Relaxed structures from a DFT study of an N dangling bond (backed by two Si) near the interface of Si3N4 on the polar faces of Al0.25Ga0.75N

They can include metastable forms and reference structures, such as a clean host or a free molecule. Learned potentials proposed many of the starting structures, and made any amorphous part.

A reaction's end (Al20Ga55H22N146Si50, net moment 1 μB), relaxed in r2SCAN:
293
Lattice="11.4786 0 0 -0.4415 11.4701 0 -0.3003 -0.2072 23.7841" pbc="T T T"
H 7.49 10.622 0.008
N 10.183 1.236 0.535
N 0.057 6.648 0.527
N 9.185 4.417 0.682
N 6.966 1.999 0.792
N 3.841 2.723 0.834
N 6.105 5.042 0.754
N 2.129 8.912 0.834
N 10.563 9.709 0.824
N 4.297 11.082 0.778
N 1.642 0.432 0.945
N 0.8 3.549 0.854
N 8.321 7.385 0.909
N 5.257 8.065 0.893
N 3.123 5.823 0.953
N 7.497 10.482 1.014
Ga 8.833 2.519 1.225
Al 0.411 1.703 1.339
Ga 10.153 7.875 1.316
Ga 6.502 0.222 1.448
Ga 3.358 0.905 1.441
Ga 5.629 3.266 1.426
Ga 10.975 4.887 1.383
Ga 7.856 5.594 1.431
Al 4.783 6.299 1.438
Ga 1.799 7.06 1.365
Al 0.844 10.204 1.41
Al 9.28 11.015 1.355
Ga 2.592 4.118 1.464
Ga 7.012 8.669 1.482
Ga 3.902 9.328 1.496
N 8.773 2.525 3.225
N 0.367 1.775 3.268
N 5.677 3.331 3.35
N 10.973 4.857 3.302
N 10.117 7.859 3.283
N 0.872 10.091 3.321
N 9.246 10.952 3.262
N 6.53 0.235 3.364
N 3.498 0.97 3.385
N 2.596 4.073 3.41
N 7.833 5.565 3.358
N 4.842 6.346 3.362
N 1.745 7.125 3.365
N 6.959 8.643 3.41
N 3.906 9.334 3.418
Ga 1.685 0.461 3.917
Ga 10.107 1.264 3.938
Ga 9.207 4.303 3.935
Al 3.057 5.848 3.919
Ga 10.562 9.658 3.935
Ga 7.008 2.031 3.954
Ga 3.905 2.765 3.996
Ga 0.816 3.535 3.96
Al 6.102 5.079 3.97
Ga -0.025 6.621 3.983
Ga 8.34 7.368 3.953
Al 5.236 8.098 3.999
Al 2.144 8.867 3.994
Ga 7.47 10.447 3.965
Ga 4.342 11.156 4.037
N 3.009 5.858 5.845
N 1.7 0.472 5.89
N 10.102 1.245 5.89
N 6.994 1.969 5.905
N 3.906 2.761 5.931
N 0.785 3.557 5.916
N 9.259 4.309 5.887
N 6.114 5.051 5.851
N -0.024 6.569 5.935
N 8.341 7.374 5.895
N 5.204 8.142 5.88
N 2.172 8.863 5.894
N 10.545 9.662 5.884
N 7.426 10.469 5.914
N 4.377 11.14 5.982
Al 6.554 0.221 6.536
Ga 8.771 2.514 6.516
Ga 5.675 3.273 6.54
Ga 2.577 4.066 6.521
Al 10.989 4.812 6.515
Ga 7.883 5.571 6.487
Ga 4.783 6.333 6.512
Al 1.728 7.106 6.488
Ga 10.119 7.883 6.527
Ga 6.986 8.654 6.5
Al 3.902 9.373 6.519
Ga 9.219 10.929 6.537
Ga 3.458 0.974 6.565
Ga 0.393 1.751 6.556
Ga 0.84 10.156 6.55
N 6.542 0.223 8.434
N 10.996 4.797 8.411
N 7.833 5.561 8.423
N 1.732 7.103 8.376
N 6.951 8.633 8.442
N 3.929 9.336 8.408
N 3.428 1.008 8.524
N 0.423 1.707 8.525
N 8.762 2.51 8.453
N 5.637 3.291 8.491
N 2.618 4.014 8.48
N 4.835 6.323 8.47
N 10.111 7.917 8.467
N 0.853 10.198 8.52
N 9.217 10.923 8.488
Ga 9.205 4.32 9.027
Al 6.114 5.041 9.048
Ga -0.034 6.609 9.023
Ga 8.321 7.366 9.012
Al 5.228 8.097 9.027
Ga 10.093 1.242 9.11
Ga 6.986 2.004 9.095
Al 3.903 2.764 9.104
Ga 0.847 3.524 9.131
Ga 3.027 5.822 9.088
Ga 2.16 8.863 9.111
Ga 7.435 10.415 9.084
Ga 4.314 11.14 9.067
Al 1.723 0.46 9.169
Ga 10.564 9.7 9.187
N 9.197 4.316 10.948
N 6.133 5.004 10.94
N -0.015 6.645 10.944
N 8.346 7.384 10.919
N 5.214 8.09 10.912
N 3.907 2.768 11
N 2.968 5.845 11.033
N 7.434 10.414 11.043
N 4.266 11.052 11.004
N 1.691 0.458 11.091
N 10.072 1.298 11.052
N 7.043 1.983 11.062
N 0.822 3.498 11.128
N 2.183 8.809 11.075
N 10.561 9.758 11.205
Ga 10.97 4.87 11.525
Ga 6.468 0.17 11.593
Al 8.789 2.582 11.578
Ga 5.674 3.232 11.632
Ga 7.864 5.623 11.582
Ga 4.787 6.274 11.555
Ga 10.101 7.904 11.6
Ga 6.986 8.599 11.561
Al 3.931 9.27 11.606
Ga 3.478 0.971 11.712
Al 0.356 1.709 11.652
Al 1.672 7.074 11.672
Ga 2.608 4.06 11.782
Ga 9.133 11.028 11.76
Ga 0.947 10.12 11.867
H 0.231 1.506 13.228
H 3.716 1.122 13.288
N 6.095 0.008 13.423
N 8.939 2.945 13.384
N 10.793 5.201 13.448
N 6.978 8.281 13.445
N 8.074 5.77 13.495
N 5.007 6.108 13.45
N 1.392 7.152 13.541
N 9.99 7.818 13.491
N 4.056 8.694 13.551
N 5.58 3.139 13.722
N 2.957 4.271 13.654
N 9.021 -0.004 13.801
N 1.57 9.833 13.808
H 6.552 3.389 13.94
H -0.016 4.534 13.869
Si 9.148 4.565 13.934
H 4.259 9.626 13.949
Si 8.393 7.415 14.004
Si 5.486 7.618 14.039
Si -0.215 6.841 14.112
Si 4.56 4.652 14.209
H 0.446 2.645 14.289
Si 2.379 8.344 14.311
H 9.322 10.973 14.355
Si 5.604 1.34 14.453
Si 6.957 11.18 14.488
Si 8.838 1.721 14.565
N 0.553 3.388 14.993
N 7.26 1.383 15.149
Si 2.175 3.893 15.116
Si 0.885 10.602 15.102
N 1.518 0.803 15.377
N 10.659 10.645 15.523
N 9.206 4.319 15.601
N 3.371 2.731 15.706
N 5.681 7.653 15.748
N 8.459 7.851 15.711
N 4.655 0.459 15.771
N 10.095 1.837 15.763
N 6.586 10.173 15.79
N 4.715 4.824 15.941
N -0.383 6.79 15.861
Si 10.622 3.456 16.023
N 2.8 8.044 15.999
Si -0.109 0.801 16.139
Si 3.016 1.172 16.145
H 9.052 5.114 16.207
N 1.953 5.25 16.24
Si 7.03 8.582 16.296
Si 9.801 7.576 16.745
Si 4.362 7.923 16.742
N 1.27 10.013 16.736
Si 4.542 3.334 16.839
Si 5.262 10.855 16.782
H 6.428 2.055 16.948
Si 3.445 5.382 17.046
Si 0.502 5.752 17
Si -0.38 10.189 17.146
Si 2.497 9.166 17.443
N 4.234 9.568 17.383
N 11.084 4.208 17.462
N 5.693 2.355 17.595
H 6.822 5.996 17.643
N 2.586 1.345 17.794
N 10.286 8.907 17.788
N -0.153 0.303 17.857
N 9.4 6.419 17.933
N 4.057 6.689 17.939
N 6.827 0.097 18.05
N 7.063 8.748 18.008
N 3.497 3.997 18.054
H 1.994 0.626 18.182
H 8.783 2.143 18.384
N 0.601 6.752 18.433
Si 7.925 5.957 18.617
Si 2.677 2.725 18.8
Si 7.344 10.336 18.762
N 9.639 2.2 18.931
Si 10.075 3.878 18.903
Si 5.892 1.255 19.023
N 8.364 4.406 19.186
Si 10.564 6.51 19.223
N 2.087 8.865 19.178
Si 10.345 0.685 19.276
N 8.952 10.667 19.34
Si 10.074 9.293 19.488
Si 6.478 8.082 19.559
Si 4.264 6.248 19.66
N 4.958 -0.099 19.831
N 1.319 3.041 19.831
Si 1.604 7.279 19.779
N 10.942 4.975 19.93
N 3.837 2.276 19.969
N 5.427 4.874 20.019
N 2.562 5.866 20.106
N 7.481 6.813 20.066
N 4.868 7.88 20.121
N 9.869 7.765 20.168
N 6.61 9.692 20.188
N 6.418 2.442 20.253
Si 7.136 4.016 20.299
N 2.112 0.331 20.382
N -0.074 9.906 20.442
Si 1.668 10.074 20.426
Si 1.146 4.669 20.464
Si 4.914 3.344 20.615
Si 3.754 0.721 20.659
Si 4.732 9.678 20.655
Si 1.086 1.614 20.916
H -0.438 10.728 20.948
N 10.94 0.984 20.973
Si 8.674 7.292 21.309
H 0.143 8.245 21.338
N 0.7 7.392 21.386
N 3.071 9.858 21.527
Si 7.179 9.907 21.826
H 7.554 0.635 21.865
N 7.38 4.324 22.036
N 8.334 0.012 22.095
N 0.873 4.884 22.184
N 9.579 6.015 22.204
N 8.095 8.559 22.234
N 4.086 0.921 22.341
Si 9.614 1.375 22.33
N 4.548 3.617 22.28
N 5.446 10.016 22.277
N 1.691 2.311 22.395
N 10.252 3.151 22.418
H 5.472 6.147 22.377
Si -0.133 6.253 22.48
Si 9.02 4.398 22.68
Si 5.788 4.763 22.773
Si 4.004 10.777 22.801
Si 3.424 2.402 22.891
Si 0.435 3.411 22.906
H 6.609 1.774 23.555
H 1.902 8.687 23.596
H 10.219 9.501 23.583
H 7.972 7.371 23.675
H 4.971 7.934 23.656

A reaction's end (Al20Ga55H22N146Si50, net moment 1 μB), relaxed in r2SCAN:
293
Lattice="11.4786 0 0 -0.4415 11.4701 0 -0.3003 -0.2072 23.7841" pbc="T T T"
H 7.272 10.314 0.012
N 10.199 1.209 0.465
N 0.045 6.639 0.537
N 9.177 4.418 0.679
N 6.997 1.985 0.77
N 3.833 2.721 0.831
N 0.753 3.531 0.833
N 6.094 5.036 0.781
N 2.129 8.905 0.832
N 10.566 9.688 0.811
N 4.308 11.086 0.769
N 1.639 0.423 0.936
N 3.105 5.814 0.943
N 8.307 7.378 0.915
N 5.247 8.05 0.907
N 7.472 10.43 0.995
Ga 8.745 2.509 1.24
Al 0.41 1.687 1.346
Ga 10.144 7.864 1.326
Al 9.254 10.974 1.304
Ga 6.539 0.283 1.418
Ga 3.363 0.901 1.429
Ga 5.691 3.192 1.391
Ga 10.956 4.88 1.396
Ga 7.84 5.58 1.448
Ga 1.795 7.056 1.369
Al 0.843 10.195 1.404
Ga 2.583 4.105 1.452
Al 4.766 6.278 1.452
Ga 6.99 8.639 1.537
Ga 3.905 9.338 1.488
N 8.794 2.521 3.246
N 9.231 10.943 3.222
N 0.362 1.76 3.262
N 5.666 3.324 3.35
N 10.969 4.851 3.307
N 10.106 7.848 3.285
N 0.865 10.082 3.315
N 6.531 0.212 3.364
N 3.494 0.959 3.376
N 2.58 4.062 3.399
N 7.83 5.553 3.368
N 4.827 6.334 3.371
N 1.739 7.118 3.366
N 6.952 8.619 3.445
N 3.9 9.326 3.413
Ga 1.688 0.451 3.913
Ga 10.102 1.247 3.935
Ga 7.001 2.018 3.927
Ga 9.207 4.291 3.948
Al 3.045 5.834 3.921
Ga 10.551 9.655 3.922
Ga 3.906 2.758 3.981
Ga 0.809 3.523 3.96
Al 6.091 5.06 3.969
Ga -0.029 6.615 3.987
Ga 8.337 7.349 3.973
Al 5.22 8.084 4.009
Al 2.14 8.861 3.99
Ga 7.46 10.44 3.962
Ga 4.347 11.149 4.027
N 3.002 5.847 5.845
N 1.697 0.464 5.885
N 10.101 1.23 5.887
N 6.992 1.961 5.897
N 3.899 2.754 5.923
N 0.779 3.547 5.915
N 9.257 4.303 5.897
N 6.11 5.045 5.854
N -0.026 6.561 5.937
N 8.34 7.364 5.908
N 5.195 8.133 5.888
N 2.168 8.856 5.892
N 10.54 9.655 5.874
N 7.427 10.459 5.914
N 4.373 11.133 5.979
Al 6.552 0.216 6.526
Ga 8.766 2.502 6.508
Ga 5.673 3.262 6.529
Ga 2.574 4.054 6.519
Al 10.987 4.804 6.518
Ga 7.878 5.56 6.492
Ga 4.778 6.322 6.513
Al 1.726 7.098 6.488
Ga 10.118 7.877 6.527
Ga 6.981 8.647 6.499
Al 3.897 9.369 6.519
Ga 0.836 10.149 6.544
Ga 9.216 10.919 6.537
Ga 3.457 0.967 6.558
Ga 0.389 1.741 6.553
N 6.541 0.217 8.429
N 8.763 2.503 8.449
N 10.998 4.791 8.413
N 7.832 5.554 8.427
N 1.732 7.097 8.377
N 6.949 8.626 8.443
N 3.926 9.33 8.408
N 3.426 1.003 8.52
N 0.423 1.702 8.524
N 5.635 3.285 8.487
N 2.616 4.007 8.48
N 4.832 6.316 8.472
N 10.112 7.912 8.468
N 0.851 10.193 8.517
N 9.217 10.916 8.488
Ga 9.205 4.312 9.024
Al 6.112 5.033 9.046
Ga -0.034 6.603 9.022
Ga 8.32 7.36 9.009
Al 5.226 8.091 9.025
Ga 10.093 1.236 9.106
Ga 6.986 1.999 9.087
Al 3.903 2.758 9.1
Ga 0.848 3.518 9.131
Ga 3.026 5.815 9.088
Ga 2.159 8.859 9.108
Ga 7.433 10.409 9.079
Ga 4.313 11.135 9.059
Al 1.723 0.455 9.165
Ga 10.564 9.694 9.185
N 9.2 4.312 10.947
N 6.134 5 10.939
N -0.012 6.641 10.944
N 8.349 7.38 10.917
N 5.214 8.085 10.911
N 3.907 2.765 11
N 2.969 5.84 11.036
N 7.435 10.41 11.04
N 4.266 11.049 10.999
N 1.692 0.454 11.09
N 10.075 1.295 11.05
N 7.045 1.981 11.057
N 0.825 3.495 11.131
N 2.184 8.806 11.075
N 10.563 9.754 11.204
Ga 10.973 4.866 11.523
Ga 6.469 0.167 11.58
Al 8.791 2.578 11.574
Ga 5.675 3.229 11.627
Ga 7.866 5.619 11.576
Ga 4.788 6.27 11.555
Ga 10.104 7.9 11.596
Ga 6.987 8.594 11.556
Al 3.933 9.267 11.602
Ga 3.481 0.968 11.707
Al 0.357 1.707 11.652
Al 1.674 7.071 11.671
Ga 2.61 4.057 11.788
Ga 9.136 11.024 11.752
Ga 0.948 10.118 11.864
H 0.235 1.511 13.231
H 3.723 1.125 13.285
N 6.096 0.009 13.409
N 8.947 2.942 13.381
N 10.8 5.198 13.45
N 6.981 8.273 13.44
N 8.08 5.767 13.491
N 5.009 6.103 13.453
N 1.397 7.151 13.541
N 9.996 7.815 13.489
N 4.06 8.69 13.551
N 5.583 3.138 13.723
N 2.96 4.268 13.665
N 9.028 -0.007 13.795
N 1.577 9.835 13.81
H 6.557 3.387 13.937
H -0.007 4.534 13.869
Si 9.153 4.562 13.929
H 4.266 9.624 13.945
Si 8.398 7.412 13.997
Si 5.49 7.613 14.038
Si -0.209 6.84 14.11
Si 4.566 4.649 14.218
H 0.453 2.656 14.299
Si 2.384 8.345 14.309
H 9.327 10.968 14.347
Si 5.608 1.341 14.44
Si 6.959 11.177 14.469
Si 8.844 1.717 14.56
N 0.561 3.39 15.012
N 7.265 1.376 15.135
Si 2.186 3.893 15.131
Si 0.904 10.612 15.104
N 1.536 0.814 15.38
N 10.677 10.658 15.524
N 9.204 4.322 15.598
N 3.391 2.741 15.724
N 8.467 7.855 15.704
N 4.658 0.461 15.758
N 10.098 1.841 15.765
N 5.686 7.643 15.75
N 6.573 10.153 15.751
N -0.375 6.795 15.863
Si 10.618 3.463 16.028
N 4.729 4.828 15.952
N 2.801 8.045 15.998
Si -0.093 0.817 16.13
Si 3.034 1.181 16.15
H 9.045 5.121 16.199
N 1.962 5.246 16.261
Si 7.034 8.579 16.285
Si 9.811 7.591 16.738
Si 4.365 7.925 16.738
N 1.287 10.028 16.746
Si 5.259 10.848 16.748
H 6.441 2.041 16.911
Si 4.576 3.332 16.861
Si 0.506 5.756 17.004
Si 3.462 5.383 17.058
Si -0.364 10.207 17.145
Si 2.506 9.163 17.446
N 4.24 9.57 17.378
N 11.068 4.22 17.469
N 5.748 2.355 17.597
H 6.808 6.053 17.683
N 2.614 1.355 17.803
N 10.301 8.924 17.785
N -0.144 0.324 17.856
N 9.399 6.444 17.932
N 4.052 6.707 17.947
N 6.858 0.076 17.958
N 7.091 8.757 17.999
N 3.52 4 18.067
H 2.06 0.616 18.209
H 8.774 2.145 18.436
N 0.602 6.756 18.439
Si 7.929 6.007 18.635
Si 7.38 10.357 18.718
Si 2.662 2.744 18.799
Si 10.054 3.898 18.909
Si 6.059 1.248 19.043
N 9.637 2.214 18.971
N 8.344 4.447 19.202
Si 10.562 6.523 19.218
N 2.106 8.856 19.186
Si 10.362 0.694 19.268
N 8.983 10.676 19.358
Si 10.117 9.305 19.489
Si 6.497 8.131 19.562
Si 4.256 6.313 19.673
N 5.003 -0.022 19.813
N 1.254 3.038 19.797
Si 1.595 7.28 19.794
N 10.915 4.994 19.933
N 5.403 4.96 20.041
N 3.728 2.366 20.061
N 2.555 5.873 20.125
N 7.495 6.868 20.097
N 4.886 7.949 20.117
H 7.428 0.895 20.174
N 6.338 2.574 20.223
N 9.898 7.782 20.165
N 6.644 9.759 20.161
Si 7.081 4.124 20.304
N 2.152 0.33 20.364
N -0.022 9.899 20.447
Si 1.725 10.077 20.43
Si 1.109 4.661 20.461
Si 3.785 0.781 20.646
Si 4.842 3.433 20.624
Si 4.786 9.762 20.648
Si 1.129 1.611 20.897
N 10.985 0.948 20.99
H -0.385 10.71 20.963
Si 8.694 7.381 21.317
N 0.702 7.384 21.417
H 0.163 8.25 21.378
N 3.147 9.891 21.522
Si 7.258 10.091 21.762
N 8.367 0.297 22.022
N 7.341 4.36 22.044
N 0.772 4.841 22.178
N 9.548 6.044 22.217
N 8.205 8.752 22.174
N 4.082 0.958 22.331
N 4.496 3.687 22.291
N 5.538 10.163 22.255
Si 9.82 1.275 22.369
N 1.663 2.309 22.388
N 10.106 3.052 22.374
H 5.469 6.171 22.42
H 7.59 0.798 22.474
Si -0.162 6.255 22.499
Si 8.955 4.423 22.689
Si 5.759 4.777 22.815
Si 4.054 10.842 22.803
Si 3.421 2.428 22.891
Si 0.371 3.363 22.893
H 1.904 8.676 23.595
H 10.215 9.457 23.571
H 7.949 7.324 23.688
H 4.975 7.896 23.67

A reaction's end (Al20Ga55H22N146Si50, net moment 1 μB), relaxed in r2SCAN:
293
Lattice="11.4786 0 0 -0.4415 11.4701 0 -0.3003 -0.2072 23.7841" pbc="T T T"
H 7.321 10.345 0.04
N 0.023 6.624 0.539
N 9.154 4.395 0.685
N 10.075 1.217 0.824
N 6.934 1.991 0.817
N 3.794 2.714 0.819
N 0.728 3.498 0.827
N 6.065 5.027 0.763
N 2.086 8.904 0.846
N 4.276 11.079 0.772
N 3.074 5.801 0.949
N 8.278 7.37 0.915
N 5.211 8.045 0.907
N 10.512 9.699 0.868
N 1.595 0.424 0.98
N 7.44 10.422 1.039
Ga 8.788 2.501 1.335
Ga 10.118 7.862 1.329
Ga 3.314 0.895 1.441
Al 0.33 1.663 1.399
Ga 5.583 3.248 1.432
Ga 2.526 4.094 1.447
Ga 10.94 4.859 1.392
Ga 7.824 5.571 1.44
Al 4.733 6.276 1.448
Ga 1.762 7.048 1.375
Al 0.795 10.195 1.43
Al 9.211 10.986 1.436
Ga 6.48 0.206 1.464
Ga 6.96 8.624 1.543
Ga 3.861 9.326 1.495
N 0.34 1.758 3.325
N 8.716 2.53 3.313
N 10.939 4.835 3.311
N 10.08 7.833 3.295
N 0.833 10.072 3.342
N 9.187 10.907 3.332
N 6.501 0.219 3.381
N 3.469 0.955 3.388
N 5.633 3.316 3.356
N 2.551 4.055 3.4
N 7.798 5.551 3.365
N 4.801 6.326 3.369
N 1.713 7.109 3.374
N 3.872 9.321 3.421
N 6.917 8.611 3.453
Ga 1.657 0.443 3.935
Al 3.017 5.825 3.923
Ga 10.065 1.242 3.954
Ga 6.958 2.018 3.989
Ga 3.863 2.751 3.999
Ga 0.782 3.517 3.984
Ga 9.174 4.298 3.971
Al 6.066 5.062 3.977
Ga -0.057 6.6 3.991
Ga 8.309 7.345 3.978
Al 5.19 8.075 4.016
Al 2.111 8.853 4.003
Ga 10.526 9.631 3.962
Ga 7.422 10.421 4.007
Ga 4.31 11.143 4.046
N 2.982 5.839 5.849
N 1.678 0.454 5.907
N 10.074 1.229 5.912
N 6.958 1.954 5.935
N 3.875 2.749 5.936
N 0.758 3.545 5.936
N 9.235 4.303 5.916
N 6.088 5.037 5.859
N -0.048 6.553 5.944
N 8.317 7.359 5.915
N 5.172 8.125 5.895
N 2.148 8.847 5.903
N 10.522 9.643 5.908
N 7.391 10.452 5.947
N 4.349 11.126 5.991
Ga 8.744 2.5 6.527
Ga 2.55 4.051 6.533
Al 10.967 4.801 6.534
Ga 7.854 5.558 6.505
Ga 4.755 6.316 6.521
Al 1.704 7.09 6.493
Ga 10.097 7.865 6.543
Ga 6.956 8.635 6.516
Al 3.875 9.36 6.53
Ga 9.193 10.914 6.55
Al 6.522 0.207 6.557
Ga 3.433 0.961 6.575
Ga 0.367 1.735 6.565
Ga 5.643 3.262 6.552
Ga 0.818 10.14 6.564
N 10.982 4.787 8.426
N 7.814 5.551 8.436
N 1.717 7.09 8.381
N 3.913 9.325 8.416
N 6.521 0.211 8.451
N 3.412 0.998 8.534
N 0.408 1.696 8.536
N 8.745 2.501 8.464
N 5.617 3.283 8.502
N 2.602 4.002 8.49
N 4.817 6.312 8.477
N 10.096 7.903 8.481
N 6.936 8.619 8.455
N 0.839 10.186 8.533
N 9.201 10.91 8.5
Ga 9.189 4.311 9.033
Ga -0.046 6.598 9.032
Ga 8.306 7.355 9.022
Al 5.213 8.087 9.034
Ga 10.078 1.231 9.113
Ga 6.969 1.995 9.099
Al 3.887 2.753 9.113
Ga 0.832 3.512 9.139
Al 6.097 5.031 9.057
Ga 3.012 5.811 9.093
Ga 2.146 8.849 9.115
Ga 7.419 10.403 9.089
Ga 4.295 11.129 9.078
Al 1.708 0.45 9.177
Ga 10.55 9.688 9.194
N 6.127 4.997 10.946
N 8.342 7.376 10.927
N 5.211 8.085 10.916
N 3.899 2.759 11.008
N 9.191 4.314 10.951
N 2.965 5.837 11.037
N -0.017 6.638 10.951
N 7.428 10.407 11.046
N 4.257 11.044 11.014
N 1.683 0.451 11.101
N 10.065 1.293 11.054
N 7.034 1.977 11.063
N 0.817 3.492 11.137
N 2.181 8.796 11.076
N 10.557 9.75 11.21
Ga 10.964 4.863 11.527
Ga 6.463 0.162 11.589
Al 8.781 2.578 11.571
Ga 5.667 3.225 11.631
Ga 7.858 5.617 11.589
Ga 4.783 6.272 11.554
Ga 10.099 7.896 11.603
Ga 6.984 8.593 11.564
Al 3.927 9.262 11.611
Ga 3.472 0.964 11.722
Al 0.347 1.704 11.656
Al 1.671 7.064 11.675
Ga 2.605 4.055 11.785
Ga 9.129 11.021 11.757
Ga 0.947 10.108 11.861
H 0.215 1.518 13.233
H 3.725 1.124 13.294
N 6.104 0.007 13.421
N 8.934 2.949 13.372
N 5.024 6.113 13.445
N 6.994 8.286 13.449
N 10.797 5.195 13.452
N 8.08 5.77 13.502
N 1.405 7.138 13.547
N 10.004 7.811 13.494
N 4.076 8.684 13.553
N 5.594 3.142 13.72
N 2.972 4.282 13.652
N 9.031 -0.01 13.786
N 1.618 9.817 13.783
H 6.57 3.392 13.923
H -0.008 4.531 13.867
Si 9.151 4.562 13.934
H 4.27 9.62 13.947
Si 8.407 7.414 14.006
Si 5.506 7.618 14.04
Si -0.203 6.834 14.114
Si 4.577 4.66 14.201
H 0.474 2.666 14.277
Si 2.404 8.327 14.308
H 9.34 10.968 14.33
Si 5.628 1.346 14.445
Si 8.852 1.718 14.542
Si 6.971 11.178 14.478
N 0.581 3.392 14.999
N 7.281 1.382 15.138
Si 2.2 3.907 15.118
Si 0.943 10.599 15.068
N 1.572 0.803 15.32
N 10.711 10.638 15.45
N 9.212 4.308 15.601
N 10.127 1.836 15.711
N 3.407 2.751 15.698
N 8.478 7.853 15.712
N 4.682 0.473 15.764
N 5.704 7.657 15.751
N 6.606 10.176 15.785
N 4.743 4.852 15.928
N -0.366 6.787 15.863
Si -0.065 0.803 16.047
Si 10.638 3.455 16.014
N 2.825 8.036 16
Si 3.05 1.187 16.118
H 9.06 5.106 16.204
N 1.978 5.255 16.25
Si 7.05 8.587 16.294
Si 9.823 7.58 16.742
Si 4.389 7.936 16.745
N 1.304 10.021 16.713
Si 4.585 3.361 16.82
Si 5.284 10.868 16.772
H 6.467 2.071 16.922
Si 3.479 5.406 17.042
Si 0.522 5.753 17.001
Si -0.355 10.198 17.084
N -0.387 4.222 17.449
Si 2.518 9.167 17.437
N 4.253 9.583 17.373
N 5.743 2.388 17.573
H 6.822 6.055 17.699
N -0.12 0.324 17.752
N 2.607 1.369 17.759
N 10.326 8.92 17.76
N 9.412 6.439 17.942
N 6.854 0.125 18.022
N 3.555 4.021 18.043
N 4.084 6.709 17.951
N 7.088 8.768 18.006
H 2.038 0.641 18.163
H 8.748 2.185 18.263
N 0.621 6.746 18.442
Si 7.94 6.007 18.654
Si 7.386 10.368 18.72
N 9.604 2.223 18.811
Si 2.73 2.748 18.76
Si 10.06 3.897 18.871
Si 5.92 1.288 19.002
Si 10.369 0.728 19.122
N 8.365 4.447 19.206
Si 10.581 6.514 19.228
N 2.12 8.853 19.177
N 9.001 10.695 19.27
Si 10.127 9.318 19.463
Si 6.522 8.137 19.574
Si 4.29 6.287 19.674
N 5.014 -0.077 19.817
N 1.387 3.074 19.789
Si 1.618 7.276 19.79
N 3.891 2.276 19.922
N 10.942 4.966 19.919
N 5.445 4.901 20.032
N 2.587 5.878 20.134
N 7.512 6.872 20.109
N 4.914 7.932 20.127
N 9.911 7.792 20.16
N 6.673 9.763 20.176
N 2.184 0.327 20.327
N 6.443 2.465 20.253
Si 7.127 4.052 20.298
N -0.019 9.915 20.426
Si 1.724 10.075 20.413
Si 1.149 4.664 20.464
Si 3.806 0.732 20.639
Si 4.921 3.362 20.613
N 11.027 1.034 20.722
Si 4.803 9.736 20.656
Si 1.152 1.621 20.806
H -0.37 10.772 20.875
Si 8.713 7.384 21.325
N 0.705 7.361 21.412
H 0.159 8.223 21.375
N 3.143 9.878 21.523
H 7.711 0.925 21.607
Si 7.283 10.099 21.782
N 8.425 0.275 21.957
N 7.338 4.309 22.051
N 0.772 4.805 22.181
N 9.547 6.015 22.208
N 8.214 8.744 22.198
N 4.096 0.948 22.326
Si 9.978 1.147 22.265
N 1.662 2.277 22.344
N 4.506 3.633 22.265
N 5.539 10.149 22.267
N 10.103 2.996 22.373
H 5.457 6.155 22.395
Si -0.163 6.222 22.495
Si 8.963 4.371 22.684
Si 5.749 4.762 22.785
Si 4.043 10.816 22.798
Si 3.387 2.404 22.876
Si 0.344 3.304 22.877
H 6.595 1.75 23.58
H 1.853 8.681 23.608
H 10.139 9.521 23.628
H 7.926 7.332 23.687
H 4.944 7.903 23.671
